Relaxed crystal structures

BiCu4AsI4 (R3m), relaxed in HSE06+D3:
{"group": "R3m", "cell": {"a": 4.062, "c": 54.228}, "sites": [["I", "3a", 0, 0, 0], ["Cu", "3a", 0, 0, 0.6887], ["Cu", "3a", 0, 0, 0.0482], ["I", "3a", 0, 0, 0.7366], ["I", "3a", 0, 0, 0.1287], ["Cu", "3a", 0, 0, 0.8175], ["Cu", "3a", 0, 0, 0.1771], ["I", "3a", 0, 0, 0.8653], ["As", "3a", 0, 0, 0.583], ["Bi", "3a", 0, 0, 0.2767]]}

YBi3O6 (R3m), relaxed in HSE06+D3:
{"group": "R3m", "cell": {"a": 3.874, "c": 38.325}, "sites": [["Bi", "3a", 0, 0, 0], ["O", "3a", 0, 0, 0.3377], ["O", "3a", 0, 0, 0.0523], ["Y", "3a", 0, 0, 0.414], ["O", "3a", 0, 0, 0.7631], ["O", "3a", 0, 0, 0.4714], ["Bi", "3a", 0, 0, 0.8214], ["O", "3a", 0, 0, 0.1894], ["O", "3a", 0, 0, 0.9115], ["Bi", "3a", 0, 0, 0.2415]]}

Si4BiAsH4 (R3m), relaxed in HSE06+D3:
{"group": "R3m", "cell": {"a": 3.881, "c": 41.799}, "sites": [["H", "3a", 0, 0, 0], ["Si", "3a", 0, 0, 0.0357], ["Si", "3a", 0, 0, 0.719], ["H", "3a", 0, 0, 0.7545], ["H", "3a", 0, 0, 0.1118], ["Si", "3a", 0, 0, 0.1475], ["Si", "3a", 0, 0, 0.8308], ["H", "3a", 0, 0, 0.8663], ["As", "3a", 0, 0, 0.5766], ["Bi", "3a", 0, 0, 0.28]]}

SiH (P-3m1), relaxed in HSE06+D3:
{"group": "P-3m1", "cell": {"a": 3.858, "c": 4.771}, "sites": [["Si", "2d", "1/3", "2/3", 0.0745], ["H", "2d", "1/3", "2/3", 0.3862]]}

Li2SrBiI (R-3m), relaxed in HSE06+D3:
{"group": "R-3m", "cell": {"a": 4.671, "c": 45.007}, "sites": [["Li", "6c", 0, 0, 0.0368], ["Li", "6c", 0, 0, 0.3502], ["Bi", "6c", 0, 0, 0.2885], ["Sr", "6c", 0, 0, 0.4258], ["I", "6c", 0, 0, 0.1319]]}

Li4Sr2BiSbI2 (R3m), relaxed in HSE06+D3:
{"group": "R3m", "cell": {"a": 4.635, "c": 44.978}, "sites": [["Li", "3a", 0, 0, 0.0365], ["Li", "3a", 0, 0, 0.9629], ["Li", "3a", 0, 0, 0.3495], ["Li", "3a", 0, 0, 0.6493], ["Bi", "3a", 0, 0, 0.7109], ["Sb", "3a", 0, 0, 0.289], ["Sr", "3a", 0, 0, 0.4255], ["Sr", "3a", 0, 0, 0.5752], ["I", "3a", 0, 0, 0.1321], ["I", "3a", 0, 0, 0.8686]]}

BiMgAsBr2 (R3m), relaxed in HSE06+D3:
{"group": "R3m", "cell": {"a": 3.862, "c": 64.509}, "sites": [["Br", "3a", 0, 0, 0], ["Mg", "3a", 0, 0, 0.6898], ["Br", "3a", 0, 0, 0.3788], ["As", "3a", 0, 0, 0.092], ["Bi", "3a", 0, 0, 0.7826], ["Br", "3a", 0, 0, 0.4997], ["Mg", "3a", 0, 0, 0.1896], ["Br", "3a", 0, 0, 0.8785], ["As", "3a", 0, 0, 0.2587], ["Bi", "3a", 0, 0, 0.6159]]}

BiCuOI2 (R3m), relaxed in HSE06+D3:
{"group": "R3m", "cell": {"a": 4.031, "c": 52.394}, "sites": [["I", "3a", 0, 0, 0], ["Bi", "3a", 0, 0, 0.7081], ["O", "3a", 0, 0, 0.3868], ["O", "3a", 0, 0, 0.7515], ["Bi", "3a", 0, 0, 0.4302], ["I", "3a", 0, 0, 0.1383], ["I", "3a", 0, 0, 0.8657], ["Cu", "3a", 0, 0, 0.5555], ["Cu", "3a", 0, 0, 0.9153], ["I", "3a", 0, 0, 0.6052]]}

BiMg2Sb3I4 (R3m), relaxed in HSE06+D3:
{"group": "R3m", "cell": {"a": 4.099, "c": 68.104}, "sites": [["I", "3a", 0, 0, 0], ["Mg", "3a", 0, 0, 0.6911], ["I", "3a", 0, 0, 0.3819], ["Sb", "3a", 0, 0, 0.0955], ["Bi", "3a", 0, 0, 0.7867], ["I", "3a", 0, 0, 0.501], ["Mg", "3a", 0, 0, 0.1921], ["I", "3a", 0, 0, 0.8829], ["Sb", "3a", 0, 0, 0.5967], ["Sb", "3a", 0, 0, 0.2866]]}

BiMgAsIBr (R3m), relaxed in HSE06+D3:
{"group": "R3m", "cell": {"a": 3.942, "c": 65.542}, "sites": [["Br", "3a", 0, 0, 0], ["Mg", "3a", 0, 0, 0.6889], ["I", "3a", 0, 0, 0.3814], ["As", "3a", 0, 0, 0.0948], ["Bi", "3a", 0, 0, 0.7845], ["Br", "3a", 0, 0, 0.4997], ["Mg", "3a", 0, 0, 0.1887], ["I", "3a", 0, 0, 0.8812], ["As", "3a", 0, 0, 0.2614], ["Bi", "3a", 0, 0, 0.6179]]}

BiMg2SbAs2Br4 (R3m), relaxed in HSE06+D3:
{"group": "R3m", "cell": {"a": 3.826, "c": 64.768}, "sites": [["Br", "3a", 0, 0, 0], ["Mg", "3a", 0, 0, 0.6898], ["Br", "3a", 0, 0, 0.379], ["As", "3a", 0, 0, 0.0924], ["Bi", "3a", 0, 0, 0.7831], ["Br", "3a", 0, 0, 0.5008], ["Mg", "3a", 0, 0, 0.1906], ["Br", "3a", 0, 0, 0.8798], ["As", "3a", 0, 0, 0.5935], ["Sb", "3a", 0, 0, 0.2828]]}
